Relaxed structures from a DFT study of the Ru vacancy on Al-terminated Os2Al3-type Ru2Al3(001)

They can include metastable forms and reference structures, such as a clean host or a free molecule. Learned potentials proposed many of the starting structures, and made any amorphous part.

A slab (Al64Ru47), relaxed in r2SCAN with the first 48 atoms held:
111
Lattice="12.3083 0 0 0 12.3083 0 0 0 23" pbc="T T F"
Ru 0 0 6.5
Ru 3.077 0 6.5
Ru 6.154 0 6.5
Ru 9.231 0 6.5
Ru 0 3.077 6.5
Ru 3.077 3.077 6.5
Ru 6.154 3.077 6.5
Ru 9.231 3.077 6.5
Ru 0 6.154 6.5
Ru 3.077 6.154 6.5
Ru 6.154 6.154 6.5
Ru 9.231 6.154 6.5
Ru 0 9.231 6.5
Ru 3.077 9.231 6.5
Ru 6.154 9.231 6.5
Ru 9.231 9.231 6.5
Al 1.538 1.538 7.758
Al 4.616 1.538 7.758
Al 7.693 1.538 7.758
Al 10.77 1.538 7.758
Al 1.538 4.616 7.758
Al 4.616 4.616 7.758
Al 7.693 4.616 7.758
Al 10.77 4.616 7.758
Al 1.538 7.693 7.758
Al 4.616 7.693 7.758
Al 7.693 7.693 7.758
Al 10.77 7.693 7.758
Al 1.538 10.77 7.758
Al 4.616 10.77 7.758
Al 7.693 10.77 7.758
Al 10.77 10.77 7.758
Al 0 0 9.361
Al 3.077 0 9.361
Al 6.154 0 9.361
Al 9.231 0 9.361
Al 0 3.077 9.361
Al 3.077 3.077 9.361
Al 6.154 3.077 9.361
Al 9.231 3.077 9.361
Al 0 6.154 9.361
Al 3.077 6.154 9.361
Al 6.154 6.154 9.361
Al 9.231 6.154 9.361
Al 0 9.231 9.361
Al 3.077 9.231 9.361
Al 6.154 9.231 9.361
Al 9.231 9.231 9.361
Ru 1.539 1.539 10.615
Ru 4.602 1.538 10.625
Ru 7.693 1.539 10.614
Ru 10.784 1.538 10.624
Ru 1.539 4.601 10.624
Ru 4.619 4.619 10.602
Ru 7.693 4.617 10.61
Ru 10.767 4.619 10.602
Ru 1.538 7.693 10.614
Ru 4.617 7.693 10.61
Ru 7.693 7.693 10.619
Ru 10.769 7.693 10.61
Ru 1.538 10.784 10.624
Ru 4.619 10.767 10.602
Ru 7.693 10.769 10.61
Ru 10.767 10.767 10.602
Al 3.108 3.107 12.097
Al 6.151 3.086 12.109
Al 9.234 3.086 12.109
Al 12.278 3.108 12.097
Al 3.086 6.151 12.109
Al 6.151 6.151 12.115
Al 9.234 6.151 12.115
Al 12.299 6.151 12.109
Al 3.086 9.234 12.109
Al 6.151 9.234 12.115
Al 9.234 9.234 12.115
Al 12.299 9.234 12.109
Al 3.108 12.278 12.097
Al 6.151 12.3 12.109
Al 9.234 12.299 12.109
Al 12.278 12.278 12.097
Ru 7.693 1.538 13.642
Ru 1.538 7.693 13.642
Ru 4.604 1.539 13.67
Ru 10.782 1.538 13.67
Ru 1.539 4.604 13.67
Ru 4.601 4.601 13.66
Ru 7.693 4.612 13.652
Ru 10.784 4.601 13.66
Ru 4.612 7.693 13.652
Ru 7.693 7.693 13.68
Ru 10.773 7.692 13.652
Ru 1.538 10.782 13.67
Ru 4.601 10.785 13.66
Ru 7.693 10.773 13.652
Ru 10.784 10.784 13.66
Al 6.157 0.001 14.837
Al 9.229 0.001 14.836
Al 0.093 0.093 14.767
Al 2.984 0.093 14.767
Al 0.093 2.984 14.767
Al 2.984 2.984 14.767
Al 6.157 3.076 14.837
Al 9.229 3.076 14.836
Al 6.143 6.143 14.835
Al 9.243 6.143 14.835
Al 0.001 6.157 14.836
Al 3.076 6.157 14.836
Al 0.001 9.229 14.836
Al 3.076 9.229 14.836
Al 6.143 9.243 14.835
Al 9.243 9.243 14.835
